Relaxed structures from a DFT study of SiF4 adsorbed on bare θ-TaN(0001), ending in Ta

They can include metastable forms and reference structures, such as a clean host or a free molecule. Learned potentials proposed many of the starting structures, and made any amorphous part.

A slab (F4N36SiTa48), relaxed in r2SCAN+rVV10 with the first 36 atoms held:
89
Lattice="10.1499 0 0 -5.0749 8.79 0 0 0 26" pbc="T T F"
Ta 0 0 5
Ta 5.075 0 5
Ta 2.537 1.465 5
Ta 7.612 1.465 5
Ta 0 2.93 5
Ta 5.075 2.93 5
Ta -2.537 4.395 5
Ta 2.537 4.395 5
Ta 0 5.86 5
Ta 5.075 5.86 5
Ta -2.537 7.325 5
Ta 2.537 7.325 5
N 3.383 0 6.44
N 8.458 0 6.44
N 0.846 1.465 6.44
N 5.921 1.465 6.44
N -1.692 2.93 6.44
N 3.383 2.93 6.44
N 0.846 4.395 6.44
N 5.921 4.395 6.44
N -1.692 5.86 6.44
N 3.383 5.86 6.44
N -4.229 7.325 6.44
N 0.846 7.325 6.44
Ta 0 0 7.88
Ta 5.075 0 7.88
Ta 2.537 1.465 7.88
Ta 7.612 1.465 7.88
Ta 0 2.93 7.88
Ta 5.075 2.93 7.88
Ta -2.537 4.395 7.88
Ta 2.537 4.395 7.88
Ta 0 5.86 7.88
Ta 5.075 5.86 7.88
Ta -2.537 7.325 7.88
Ta 2.537 7.325 7.88
N 8.457 0.002 9.32
N 0.845 1.463 9.321
N 5.918 1.467 9.324
N 3.387 2.929 9.324
N 8.456 2.931 9.322
N 0.847 4.395 9.32
N 5.92 4.394 9.33
N -1.694 5.856 9.323
N 3.384 5.859 9.322
N 0.845 7.324 9.321
N 5.918 7.321 9.323
N -1.693 8.787 9.32
Ta 5.07 0 10.764
Ta 2.54 1.461 10.764
Ta 7.608 1.473 10.768
Ta 0.002 2.932 10.762
Ta 5.076 2.933 10.784
Ta 2.546 4.395 10.768
Ta 7.61 4.393 10.779
Ta -0.002 5.858 10.764
Ta 5.074 5.857 10.779
Ta -2.541 7.319 10.766
Ta 2.537 7.328 10.762
Ta 5.074 8.787 10.764
N 8.45 0.013 12.168
N 0.849 1.462 12.164
N 5.907 1.469 12.189
N -1.679 2.925 12.179
N 3.393 2.92 12.188
N 0.861 4.394 12.168
N 5.922 4.397 12.226
N -1.694 5.852 12.181
N 3.373 5.869 12.179
N 0.843 7.326 12.164
N 5.914 7.32 12.181
N -1.699 8.778 12.18
Ta -0.004 0.022 13.641
Ta 2.526 1.439 13.635
Ta 7.633 1.439 13.636
Ta 0.047 2.918 13.629
Ta 2.504 4.399 13.636
Ta 0.021 5.868 13.641
Ta -2.544 7.314 13.633
Ta 2.503 7.361 13.629
Ta -0.016 8.768 13.635
Ta 5.039 2.867 13.716
Ta -2.503 4.4 13.695
Ta 5.062 5.892 13.696
F 7.618 3.856 15.82
F 4.604 5.595 15.818
Si 6.097 4.699 15.877
F 5.255 3.245 15.956
F 6.374 5.182 17.355

A slab (F4N36SiTa48), relaxed in r2SCAN+rVV10 with the first 36 atoms held:
89
Lattice="10.1499 0 0 -5.0749 8.79 0 0 0 26" pbc="T T F"
Ta 0 0 5
Ta 5.075 0 5
Ta 2.537 1.465 5
Ta 7.612 1.465 5
Ta 0 2.93 5
Ta 5.075 2.93 5
Ta -2.537 4.395 5
Ta 2.537 4.395 5
Ta 0 5.86 5
Ta 5.075 5.86 5
Ta -2.537 7.325 5
Ta 2.537 7.325 5
N 3.383 0 6.44
N 8.458 0 6.44
N 0.846 1.465 6.44
N 5.921 1.465 6.44
N -1.692 2.93 6.44
N 3.383 2.93 6.44
N 0.846 4.395 6.44
N 5.921 4.395 6.44
N -1.692 5.86 6.44
N 3.383 5.86 6.44
N -4.229 7.325 6.44
N 0.846 7.325 6.44
Ta 0 0 7.88
Ta 5.075 0 7.88
Ta 2.537 1.465 7.88
Ta 7.612 1.465 7.88
Ta 0 2.93 7.88
Ta 5.075 2.93 7.88
Ta -2.537 4.395 7.88
Ta 2.537 4.395 7.88
Ta 0 5.86 7.88
Ta 5.075 5.86 7.88
Ta -2.537 7.325 7.88
Ta 2.537 7.325 7.88
N 8.457 0 9.322
N 0.843 1.466 9.321
N 5.918 1.465 9.323
N 3.385 2.93 9.323
N 8.455 2.931 9.324
N 0.846 4.395 9.321
N 5.921 4.395 9.331
N -1.694 5.857 9.326
N 3.389 5.859 9.325
N 0.846 7.323 9.321
N 5.92 7.321 9.325
N -1.694 8.787 9.32
Ta 10.148 0 10.764
Ta 2.535 1.464 10.76
Ta 7.608 1.465 10.766
Ta -0.003 2.935 10.764
Ta 5.074 2.931 10.775
Ta 2.545 4.396 10.766
Ta 7.609 4.394 10.781
Ta 0.002 5.859 10.763
Ta 5.08 5.856 10.784
Ta -2.541 7.322 10.768
Ta 2.542 7.326 10.764
Ta -0.003 8.787 10.763
N 8.455 0.007 12.18
N 0.843 1.467 12.171
N 5.913 1.462 12.182
N 3.383 2.92 12.182
N 8.457 2.908 12.184
N 0.858 4.4 12.172
N 5.908 4.387 12.22
N -1.682 5.876 12.203
N 3.391 5.865 12.191
N 0.856 7.321 12.172
N 5.917 7.327 12.193
N -1.703 8.787 12.172
Ta 0 0.007 13.636
Ta 5.092 0.005 13.628
Ta 2.531 1.439 13.629
Ta 7.626 1.471 13.644
Ta 0.021 2.9 13.638
Ta 2.501 4.395 13.632
Ta 7.61 4.376 13.648
Ta 0.048 5.863 13.632
Ta 2.524 7.339 13.638
Ta -2.552 7.37 13.634
Ta 5.029 2.868 13.691
Ta 5.024 5.908 13.724
F -1.595 5.93 14.989
Si 6.229 4.259 15.81
F 5.081 3.082 15.98
F 5.187 5.567 15.976
F 6.931 4.292 17.225

A slab (F4N36SiTa48), relaxed in rev-vdW-DF2 with the first 36 atoms held:
89
Lattice="10.1844 0 0 -5.0922 8.8199 0 0 0 26.0884" pbc="T T F"
Ta 0 0 5.017
Ta 5.092 0 5.017
Ta 2.546 1.47 5.017
Ta 7.638 1.47 5.017
Ta 0 2.94 5.017
Ta 5.092 2.94 5.017
Ta -2.546 4.41 5.017
Ta 2.546 4.41 5.017
Ta 0 5.88 5.017
Ta 5.092 5.88 5.017
Ta -2.546 7.35 5.017
Ta 2.546 7.35 5.017
N 3.394 0 6.462
N 8.487 0 6.462
N 0.849 1.47 6.462
N 5.941 1.47 6.462
N -1.698 2.94 6.462
N 3.395 2.94 6.462
N 0.849 4.41 6.462
N 5.941 4.41 6.462
N -1.698 5.88 6.462
N 3.394 5.88 6.462
N -4.243 7.35 6.462
N 0.849 7.35 6.462
Ta 0 0 7.907
Ta 5.092 0 7.907
Ta 2.546 1.47 7.907
Ta 7.638 1.47 7.907
Ta 0 2.94 7.907
Ta 5.092 2.94 7.907
Ta -2.546 4.41 7.907
Ta 2.546 4.41 7.907
Ta 0 5.88 7.907
Ta 5.092 5.88 7.907
Ta -2.546 7.35 7.907
Ta 2.546 7.35 7.907
N 8.486 0.002 9.352
N 0.848 1.469 9.353
N 5.939 1.473 9.357
N 3.399 2.94 9.357
N 8.485 2.942 9.354
N 0.85 4.41 9.352
N 5.941 4.41 9.361
N -1.7 5.877 9.355
N 3.396 5.879 9.354
N 0.848 7.35 9.353
N 5.939 7.346 9.355
N -1.698 8.818 9.352
Ta 5.088 0 10.801
Ta 2.548 1.467 10.801
Ta 7.634 1.478 10.804
Ta 0.002 2.942 10.798
Ta 5.094 2.943 10.819
Ta 2.555 4.41 10.804
Ta 7.636 4.408 10.815
Ta -0.002 5.878 10.801
Ta 5.092 5.877 10.815
Ta -2.549 7.345 10.803
Ta 2.546 7.353 10.798
Ta 5.092 8.817 10.801
N 8.48 0.013 12.209
N 0.852 1.468 12.206
N 5.928 1.476 12.232
N -1.686 2.936 12.221
N 3.406 2.931 12.231
N 0.863 4.41 12.209
N -1.701 5.872 12.223
N 3.386 5.888 12.221
N 5.934 7.344 12.223
N 0.846 7.352 12.206
N -1.704 8.809 12.223
N 5.943 4.413 12.269
Ta -0.004 0.021 13.682
Ta 2.535 1.449 13.679
Ta 7.662 1.444 13.678
Ta 0.037 2.927 13.672
Ta -2.513 4.417 13.734
Ta 2.511 4.417 13.678
Ta 0.02 5.888 13.682
Ta 5.082 5.912 13.735
Ta -2.551 7.343 13.678
Ta 2.516 7.376 13.672
Ta -0.011 8.8 13.679
Ta 5.057 2.878 13.755
F 7.672 3.878 15.879
Si 6.13 4.736 15.937
F 4.614 5.643 15.877
F 5.277 3.263 16.014
F 6.402 5.211 17.434

A slab (F4N36SiTa48), relaxed in vdW-DF2 with the first 36 atoms held:
89
Lattice="10.427 0 0 -5.2135 9.03 0 0 0 26.7098" pbc="T T F"
Ta 0 0 5.136
Ta 5.214 0 5.136
Ta 2.606 1.505 5.136
Ta 7.82 1.505 5.136
Ta 0 3.01 5.136
Ta 5.214 3.01 5.136
Ta -2.606 4.515 5.136
Ta 2.606 4.515 5.136
Ta 0 6.02 5.136
Ta 5.213 6.02 5.136
Ta -2.606 7.525 5.136
Ta 2.606 7.525 5.136
N 3.475 0 6.616
N 8.689 0 6.616
N 0.869 1.505 6.616
N 6.083 1.505 6.616
N -1.738 3.01 6.616
N 3.475 3.01 6.616
N 0.869 4.515 6.616
N 6.083 4.515 6.616
N -1.738 6.02 6.616
N 3.475 6.02 6.616
N -4.345 7.525 6.616
N 0.869 7.525 6.616
Ta 0 0 8.095
Ta 5.214 0 8.095
Ta 2.606 1.505 8.095
Ta 7.82 1.505 8.095
Ta 0 3.01 8.095
Ta 5.214 3.01 8.095
Ta -2.606 4.515 8.095
Ta 2.606 4.515 8.095
Ta 0 6.02 8.095
Ta 5.213 6.02 8.095
Ta -2.606 7.525 8.095
Ta 2.606 7.525 8.095
N 8.688 0.002 9.574
N 0.868 1.504 9.575
N 6.08 1.508 9.579
N 3.48 3.01 9.579
N 8.687 3.011 9.576
N 0.87 4.515 9.574
N 6.082 4.515 9.585
N -1.741 6.016 9.577
N 3.477 6.019 9.576
N 0.868 7.524 9.575
N 6.08 7.521 9.577
N -1.739 9.028 9.574
Ta 5.209 -0.001 11.058
Ta 2.608 1.501 11.058
Ta 7.815 1.514 11.062
Ta 0.002 3.013 11.056
Ta 5.216 3.014 11.08
Ta 2.618 4.515 11.062
Ta 7.817 4.514 11.076
Ta -0.002 6.018 11.059
Ta 5.214 6.017 11.076
Ta -2.61 7.518 11.06
Ta 2.607 7.528 11.056
Ta 5.213 9.027 11.059
N 8.68 0.014 12.49
N 0.871 1.503 12.489
N 6.065 1.511 12.514
N -1.728 3.008 12.506
N 3.489 2.997 12.513
N 0.886 4.513 12.49
N -1.742 6.009 12.508
N 3.469 6.028 12.506
N 0.867 7.526 12.489
N 6.074 7.517 12.508
N -1.745 9.017 12.502
N 6.088 4.524 12.556
Ta -0.003 0.02 14.014
Ta 2.595 1.484 14.009
Ta 7.848 1.465 14.007
Ta 0.039 2.993 14.002
Ta 2.558 4.518 14.007
Ta 0.018 6.028 14.014
Ta -2.604 7.53 14.005
Ta 2.572 7.551 14.002
Ta -0.012 9.009 14.009
Ta 5.166 2.927 14.094
Ta -2.569 4.526 14.081
Ta 5.204 6.058 14.082
F 7.852 3.991 16.273
Si 6.277 4.851 16.337
F 4.743 5.785 16.271
F 5.417 3.366 16.406
F 6.551 5.33 17.847

A slab (F4N36SiTa48), relaxed in rev-vdW-DF2 with the first 36 atoms held:
89
Lattice="10.1844 0 0 -5.0922 8.8199 0 0 0 26.0884" pbc="T T F"
Ta 0 0 5.017
Ta 5.092 0 5.017
Ta 2.546 1.47 5.017
Ta 7.638 1.47 5.017
Ta 0 2.94 5.017
Ta 5.092 2.94 5.017
Ta -2.546 4.41 5.017
Ta 2.546 4.41 5.017
Ta 0 5.88 5.017
Ta 5.092 5.88 5.017
Ta -2.546 7.35 5.017
Ta 2.546 7.35 5.017
N 3.394 0 6.462
N 8.487 0 6.462
N 0.849 1.47 6.462
N 5.941 1.47 6.462
N -1.698 2.94 6.462
N 3.395 2.94 6.462
N 0.849 4.41 6.462
N 5.941 4.41 6.462
N -1.698 5.88 6.462
N 3.394 5.88 6.462
N -4.243 7.35 6.462
N 0.849 7.35 6.462
Ta 0 0 7.907
Ta 5.092 0 7.907
Ta 2.546 1.47 7.907
Ta 7.638 1.47 7.907
Ta 0 2.94 7.907
Ta 5.092 2.94 7.907
Ta -2.546 4.41 7.907
Ta 2.546 4.41 7.907
Ta 0 5.88 7.907
Ta 5.092 5.88 7.907
Ta -2.546 7.35 7.907
Ta 2.546 7.35 7.907
N 8.486 0 9.355
N 0.846 1.472 9.354
N 5.939 1.471 9.356
N 3.397 2.94 9.355
N 8.484 2.942 9.356
N 0.849 4.411 9.352
N 5.941 4.41 9.362
N -1.7 5.877 9.358
N 3.401 5.879 9.357
N 0.849 7.348 9.353
N 5.94 7.346 9.357
N -1.699 8.817 9.353
Ta -0.001 0 10.801
Ta 2.543 1.469 10.797
Ta 7.634 1.471 10.803
Ta -0.003 2.946 10.801
Ta 5.093 2.94 10.81
Ta 2.554 4.412 10.802
Ta 7.635 4.409 10.816
Ta 0.001 5.879 10.799
Ta 5.098 5.876 10.819
Ta -2.549 7.347 10.805
Ta 2.551 7.351 10.801
Ta -0.003 8.816 10.8
N 8.484 0.007 12.221
N 0.846 1.473 12.213
N 5.934 1.469 12.225
N 3.396 2.931 12.223
N 8.486 2.92 12.228
N 0.861 4.415 12.214
N -1.688 5.893 12.243
N 3.404 5.885 12.232
N 0.858 7.345 12.214
N 5.937 7.351 12.236
N -1.708 8.817 12.214
N 5.927 4.401 12.262
Ta 0 0.008 13.681
Ta 5.11 0.005 13.671
Ta 2.54 1.448 13.672
Ta 7.654 1.473 13.687
Ta 0.019 2.908 13.68
Ta 5.046 2.884 13.729
Ta 2.512 4.409 13.675
Ta 7.634 4.391 13.696
Ta 0.048 5.883 13.675
Ta -2.559 7.396 13.678
Ta 2.533 7.362 13.68
Ta 5.042 5.925 13.762
F -1.596 5.956 15.055
Si 6.282 4.258 15.882
F 5.104 3.075 16.032
F 5.229 5.59 16.031
F 6.952 4.274 17.33

A slab (F4N36SiTa48), relaxed in vdW-DF2 with the first 36 atoms held:
89
Lattice="10.427 0 0 -5.2135 9.03 0 0 0 26.7098" pbc="T T F"
Ta 0 0 5.136
Ta 5.214 0 5.136
Ta 2.606 1.505 5.136
Ta 7.82 1.505 5.136
Ta 0 3.01 5.136
Ta 5.214 3.01 5.136
Ta -2.606 4.515 5.136
Ta 2.606 4.515 5.136
Ta 0 6.02 5.136
Ta 5.213 6.02 5.136
Ta -2.606 7.525 5.136
Ta 2.606 7.525 5.136
N 3.475 0 6.616
N 8.689 0 6.616
N 0.869 1.505 6.616
N 6.083 1.505 6.616
N -1.738 3.01 6.616
N 3.475 3.01 6.616
N 0.869 4.515 6.616
N 6.083 4.515 6.616
N -1.738 6.02 6.616
N 3.475 6.02 6.616
N -4.345 7.525 6.616
N 0.869 7.525 6.616
Ta 0 0 8.095
Ta 5.214 0 8.095
Ta 2.606 1.505 8.095
Ta 7.82 1.505 8.095
Ta 0 3.01 8.095
Ta 5.214 3.01 8.095
Ta -2.606 4.515 8.095
Ta 2.606 4.515 8.095
Ta 0 6.02 8.095
Ta 5.213 6.02 8.095
Ta -2.606 7.525 8.095
Ta 2.606 7.525 8.095
N 8.688 0 9.576
N 0.866 1.507 9.575
N 6.08 1.505 9.577
N 3.478 3.011 9.577
N 8.686 3.012 9.578
N 0.869 4.516 9.575
N 6.083 4.515 9.585
N -1.74 6.017 9.581
N 3.482 6.019 9.58
N 0.869 7.522 9.574
N 6.082 7.521 9.579
N -1.74 9.027 9.575
Ta -0.002 0.002 11.057
Ta 2.603 1.505 11.054
Ta 7.814 1.507 11.06
Ta -0.003 3.018 11.059
Ta 5.215 3.01 11.069
Ta 2.617 4.518 11.06
Ta 7.817 4.514 11.078
Ta 0.001 6.018 11.058
Ta 5.221 6.015 11.081
Ta -2.611 7.52 11.063
Ta 2.612 7.525 11.058
Ta -0.005 9.025 11.057
N 8.685 0.008 12.5
N 0.864 1.51 12.495
N 6.069 1.5 12.507
N 3.481 3 12.508
N 8.684 2.991 12.514
N 0.885 4.524 12.497
N 6.076 4.501 12.547
N -1.732 6.028 12.537
N 3.49 6.027 12.518
N 0.88 7.516 12.496
N 6.078 7.529 12.52
N -1.755 9.027 12.494
Ta 0.002 0.008 14.009
Ta 5.237 0.011 13.999
Ta 2.598 1.482 14.002
Ta 7.843 1.496 14.013
Ta 0.018 2.973 14.011
Ta 2.561 4.512 14.007
Ta 0.06 6.024 14.008
Ta 2.591 7.535 14.011
Ta -2.622 7.588 14.009
Ta 5.158 2.942 14.067
Ta 7.809 4.483 14.053
Ta 5.153 6.08 14.105
F -1.623 6.134 15.413
Si 6.494 4.368 16.311
F 5.293 3.169 16.395
F 5.403 5.707 16.402
F 7.078 4.378 17.813
